Relaxed structures: Pcca BiGaO3(001) on I-4 Cu2ZnSnS4(100)

2 cells of BiGaO3(001) on 1 of Cu2ZnSnS4(100), with [100] along [010]; the film is strained by +4.7% and −0.3% in the plane and −2.9% along its normal. The learned potential PET-MAD placed the film on the substrate, for up to three pairs of terminations. DFT then relaxed up to 6 Å on each side of the interface, with the rest of the substrate held and the rest of the film rigid, and the same atoms of each slab alone.

The interface (16 Bi, 18 Cu, 16 Ga, 48 O, 36 S, 9 Sn and 9 Zn atoms), relaxed in r2SCAN+rVV10:
152
Lattice="5.3958 0 0 0 10.7689 0 0 0 57.6" pbc="T T F"
S 1.429 9.623 6.596
S 3.938 6.584 6.661
Sn 2.661 8.156 7.909
Cu 0.255 10.191 8.302
Zn 5.148 5.97 8.36
Cu 2.686 2.675 9.128
S 1.24 1.166 9.454
S 4.138 4.163 9.506
S 1.423 6.748 9.604
S 4.058 9.38 9.584
Cu 2.729 5.372 10.881
Cu 0.019 8.05 10.865
Zn 2.709 10.719 10.878
Sn 0.029 2.676 10.969
S 4.102 6.687 12.181
S 1.262 9.462 12.219
S 3.975 1.28 12.343
S 1.463 4.11 12.315
Cu 0 0 13.607
Cu 2.698 2.692 13.607
Zn 0 5.385 13.607
Sn 2.698 8.077 13.607
S 1.393 1.3 14.877
S 3.968 4.085 14.912
S 1.305 6.684 15.034
S 4.125 9.469 15
Zn 2.698 0 16.305
Sn 0 2.692 16.305
Cu 2.698 5.385 16.305
Cu 0 8.077 16.305
S 4.091 6.684 17.575
S 1.27 9.469 17.61
S 4.003 1.3 17.732
S 1.428 4.085 17.698
Cu 0 0 19.003
Cu 2.698 2.692 19.003
Zn 0 5.385 19.003
Sn 2.698 8.077 19.003
S 1.393 1.3 20.273
S 3.968 4.085 20.308
S 1.305 6.684 20.43
S 4.125 9.469 20.395
Zn 2.698 0 21.701
Sn 0 2.692 21.701
Cu 2.698 5.385 21.701
Cu 0 8.077 21.701
S 4.091 6.684 22.971
S 1.27 9.469 23.006
S 4.003 1.3 23.128
S 1.428 4.085 23.093
Cu 0 0 24.399
Cu 2.698 2.692 24.399
Zn 0 5.385 24.399
Sn 2.698 8.077 24.399
S 1.407 1.249 25.67
S 3.947 4.094 25.682
S 1.293 6.697 25.822
S 4.131 9.502 25.794
Sn 5.321 2.616 27.03
Cu 2.69 5.377 27.1
Cu 0.03 8.119 27.12
Zn 2.722 0.004 27.167
S 3.984 6.838 28.296
S 1.429 3.915 28.368
S 1.369 9.431 28.458
S 3.896 1.436 28.677
Zn 0.299 5.75 29.141
Cu 5.135 10.565 29.415
Cu 2.575 2.739 30.005
Sn 2.665 8.164 30.163
S 1.845 5.948 30.735
S 4.486 9.38 31.183
O 2.124 2.971 31.86
O 1.781 8.72 31.995
Bi 0.797 1.566 32.988
Bi 0.611 7.168 33.05
Ga 2.992 9.374 33.237
Ga 2.9 3.882 33.27
O 2.655 0.384 33.662
O 2.739 5.666 33.655
O 4.358 2.866 33.836
O 4.271 8.277 34.012
O 1.622 2.988 34.467
O 1.671 8.426 34.543
O 0.026 0.405 34.968
O 0.003 5.804 35.12
Bi 3.568 1.454 35.353
Bi 3.461 6.746 35.38
Ga 0.723 4.187 35.639
Ga 0.762 9.594 35.676
O 2.222 4.757 36.618
O 4.901 3.284 36.699
O 2.234 10.241 36.653
O 4.948 8.716 36.757
Ga 3.544 4.083 37.735
Ga 3.544 9.467 37.735
Bi 0.85 1.39 37.983
Bi 0.85 6.774 37.983
O 4.369 0.151 38.565
O 2.723 2.626 38.562
O 4.369 5.536 38.565
O 2.723 8.011 38.562
O 1.671 0.151 39.595
O 0.024 2.626 39.598
O 1.671 5.536 39.595
O 0.024 8.011 39.598
Bi 3.547 1.389 40.178
Bi 3.547 6.773 40.178
Ga 0.847 4.082 40.426
Ga 0.847 9.467 40.426
O 2.197 3.327 41.479
O 4.89 4.836 41.475
O 2.197 8.711 41.479
O 4.89 10.221 41.475
Ga 3.545 4.084 42.531
Ga 3.545 9.468 42.531
Bi 0.85 1.39 42.775
Bi 0.85 6.775 42.775
O 2.726 0.165 43.351
O 4.365 2.62 43.352
O 2.726 5.549 43.351
O 4.365 8.004 43.352
O 0.028 0.163 44.395
O 1.666 2.619 44.395
O 0.028 5.547 44.395
O 1.666 8.003 44.395
Bi 3.548 1.394 44.972
Bi 3.548 6.778 44.972
Ga 0.846 4.083 45.217
Ga 0.846 9.467 45.217
O 2.216 4.863 46.225
O 2.216 10.247 46.225
O 4.932 3.341 46.312
O 4.932 8.725 46.312
Ga 3.44 3.968 47.275
Ga 3.44 9.352 47.275
Bi 0.86 1.394 47.637
Bi 0.86 6.779 47.637
O 2.751 2.379 47.921
O 2.751 7.763 47.921
O 4.334 5.203 48.377
O 4.334 10.587 48.377
O 1.633 5.284 49.132
O 1.633 10.668 49.132
O 0.041 2.448 49.355
O 0.041 7.832 49.355
Ga 0.158 4.258 49.641
Ga 0.158 9.642 49.641
Bi 3.46 1.051 50.011
Bi 3.46 6.435 50.011
O 4.586 4.968 50.998
O 4.586 10.352 50.998

The strained slab of Pcca BiGaO3(001) alone (16 Bi, 16 Ga and 48 O atoms), relaxed in r2SCAN+rVV10:
80
Lattice="5.3958 0 0 0 10.7689 0 0 0 33.6" pbc="T T F"
O 1.876 3.213 7.298
O 1.876 8.597 7.298
Bi 0.772 1.728 8.274
Bi 0.771 7.112 8.274
Ga 2.862 3.904 8.649
Ga 2.862 9.288 8.649
O 2.738 0.332 8.93
O 2.738 5.717 8.93
O 4.34 2.874 9.141
O 4.339 8.258 9.141
O 1.651 2.956 9.912
O 1.651 8.339 9.912
O 0.056 0.394 10.35
O 0.056 5.779 10.35
Bi 3.567 1.379 10.645
Bi 3.567 6.763 10.645
Ga 0.753 4.198 11.005
Ga 0.754 9.582 11.005
O 4.922 3.305 12.047
O 2.25 4.827 11.955
O 4.922 8.689 12.046
O 2.25 10.211 11.954
Ga 3.552 4.084 13.056
Ga 3.552 9.468 13.056
Bi 0.857 1.391 13.304
Bi 0.857 6.775 13.304
O 4.377 0.152 13.886
O 2.731 2.627 13.884
O 4.377 5.537 13.886
O 2.731 8.011 13.884
O 1.679 0.152 14.916
O 0.032 2.627 14.919
O 1.679 5.537 14.916
O 0.032 8.011 14.919
Bi 3.555 1.39 15.5
Bi 3.555 6.774 15.5
Ga 0.855 4.083 15.747
Ga 0.855 9.467 15.747
O 2.205 3.328 16.801
O 4.898 4.837 16.796
O 2.205 8.712 16.801
O 4.898 10.222 16.796
Ga 3.552 4.085 17.852
Ga 3.552 9.469 17.852
Bi 0.858 1.391 18.096
Bi 0.858 6.776 18.096
O 2.734 0.166 18.673
O 4.373 2.621 18.674
O 2.734 5.55 18.673
O 4.373 8.005 18.674
O 0.036 0.163 19.716
O 1.674 2.619 19.717
O 0.036 5.548 19.716
O 1.674 8.004 19.717
Bi 3.556 1.395 20.294
Bi 3.556 6.779 20.294
Ga 0.854 4.084 20.538
Ga 0.854 9.468 20.538
O 2.224 4.864 21.547
O 2.224 10.248 21.547
O 4.94 3.342 21.634
O 4.94 8.726 21.634
Ga 3.447 3.969 22.596
Ga 3.447 9.353 22.596
Bi 0.868 1.395 22.958
Bi 0.868 6.78 22.958
O 2.759 2.38 23.242
O 2.759 7.764 23.242
O 4.342 5.204 23.698
O 4.342 10.588 23.698
O 1.641 5.285 24.454
O 1.641 10.669 24.454
O 0.049 2.449 24.677
O 0.049 7.833 24.677
Ga 0.166 4.259 24.962
Ga 0.166 9.643 24.962
Bi 3.468 1.051 25.332
Bi 3.468 6.436 25.332
O 4.594 4.969 26.319
O 4.594 10.353 26.319

The interface (16 Bi, 18 Cu, 16 Ga, 48 O, 36 S, 9 Sn and 9 Zn atoms), relaxed in r2SCAN+rVV10:
152
Lattice="5.3958 0 0 0 10.7689 0 0 0 57.6" pbc="T T F"
S 1.843 4.797 6.99
S 3.369 6.274 7.094
Sn 2.123 8.341 8.205
Zn 5.387 5.524 8.38
Cu 2.264 3.329 8.58
Cu 0.347 10.395 8.97
S 1.499 1.409 9.513
S 4.068 4.079 9.666
S 4.008 9.297 9.678
S 1.252 6.74 9.889
Cu 2.706 5.37 10.983
Zn 2.773 10.751 10.976
Sn 0.036 2.68 11.068
Cu 5.345 8.118 11.131
S 4.066 6.667 12.335
S 1.294 9.521 12.346
S 1.458 4.083 12.444
S 4.011 1.289 12.461
Cu 0 0 13.741
Cu 2.698 2.692 13.741
Zn 0 5.385 13.741
Sn 2.698 8.077 13.741
S 1.393 1.3 15.011
S 3.968 4.085 15.046
S 4.125 9.469 15.134
S 1.305 6.684 15.168
Zn 2.698 0 16.439
Sn 0 2.692 16.439
Cu 2.698 5.385 16.439
Cu 0 8.077 16.439
S 4.091 6.684 17.709
S 1.27 9.469 17.744
S 1.428 4.085 17.831
S 4.003 1.3 17.866
Cu 0 0 19.137
Cu 2.698 2.692 19.137
Zn 0 5.385 19.137
Sn 2.698 8.077 19.137
S 1.393 1.3 20.407
S 3.968 4.085 20.442
S 4.125 9.469 20.529
S 1.305 6.684 20.564
Zn 2.698 0 21.834
Sn 0 2.692 21.834
Cu 2.698 5.385 21.834
Cu 0 8.077 21.834
S 4.091 6.684 23.105
S 1.27 9.469 23.14
S 1.428 4.085 23.227
S 4.003 1.3 23.262
Cu 0 0 24.532
Cu 2.698 2.692 24.532
Zn 0 5.385 24.532
Sn 2.698 8.077 24.532
S 1.43 1.268 25.789
S 3.936 4.094 25.801
S 4.135 9.458 25.933
S 1.257 6.758 25.983
Sn 5.368 2.659 27.14
Cu 2.645 5.386 27.175
Zn 2.671 10.684 27.241
Cu 0.07 8.223 27.374
S 4.051 6.712 28.406
S 1.309 4.118 28.532
S 4.126 1.153 28.602
S 1.298 9.635 28.805
Cu 2.849 2.802 29.33
Zn 5.216 5.411 29.931
Cu 0.555 0.721 29.991
Sn 2.68 7.939 29.979
S 3.984 3.733 30.996
S 1.158 6.685 31.304
O 3.902 8.61 31.365
O 0.702 1.596 31.734
Bi 1.53 3.684 32.309
Ga 4.418 2.087 32.812
Bi 0.865 10.092 32.752
Ga 3.876 7.689 32.964
O 4.159 5.932 33.188
O 4.305 0.258 33.266
O 2.898 2.826 33.631
O 2.473 8.569 33.828
O 0.179 3.025 33.989
O 5.244 8.552 34.05
O 1.565 0.282 34.612
Bi 3.696 4.963 34.948
O 1.723 5.739 34.878
Ga 1.028 7.427 35.116
Bi 3.495 10.064 35.084
Ga 0.939 1.949 35.288
O 4.763 6.782 36.091
O 4.812 1.329 36.206
O 2.086 2.796 36.414
O 2.071 8.267 36.439
Ga 3.53 2.058 37.339
Ga 3.53 7.442 37.339
Bi 0.829 4.751 37.587
Bi 0.829 10.135 37.587
O 2.705 0.605 38.169
O 4.351 3.514 38.167
O 2.705 5.989 38.169
O 4.351 8.899 38.167
O 0.007 0.605 39.199
O 1.654 3.514 39.202
O 0.007 5.989 39.199
O 1.654 8.899 39.202
Bi 3.526 4.752 39.782
Bi 3.526 10.136 39.782
Ga 0.831 2.058 40.03
Ga 0.831 7.443 40.03
O 2.183 1.304 41.079
O 4.877 2.814 41.084
O 2.183 6.689 41.079
O 4.877 8.198 41.084
Ga 3.529 2.057 42.135
Ga 3.529 7.441 42.135
Bi 0.828 4.75 42.379
Bi 0.828 10.135 42.379
O 4.347 0.591 42.955
O 2.708 3.521 42.956
O 4.347 5.976 42.955
O 2.708 8.905 42.956
O 1.65 0.594 43.999
O 0.012 3.522 44
O 1.65 5.978 43.999
O 0.012 8.906 44
Bi 3.526 4.747 44.577
Bi 3.526 10.131 44.577
Ga 0.832 2.058 44.821
Ga 0.832 7.442 44.821
O 4.858 1.278 45.829
O 4.858 6.662 45.829
O 2.141 2.8 45.917
O 2.141 8.184 45.917
Ga 3.634 2.173 46.879
Ga 3.634 7.557 46.879
Bi 0.818 4.746 47.241
Bi 0.818 10.131 47.241
O 4.322 3.762 47.525
O 4.322 9.146 47.525
O 2.739 0.938 47.981
O 2.739 6.322 47.981
O 0.045 0.857 48.737
O 0.045 6.241 48.737
O 1.637 3.693 48.959
O 1.637 9.077 48.959
Ga 1.52 1.883 49.245
Ga 1.52 7.267 49.245
Bi 3.614 5.09 49.615
Bi 3.614 10.475 49.615
O 2.488 1.173 50.602
O 2.488 6.557 50.602
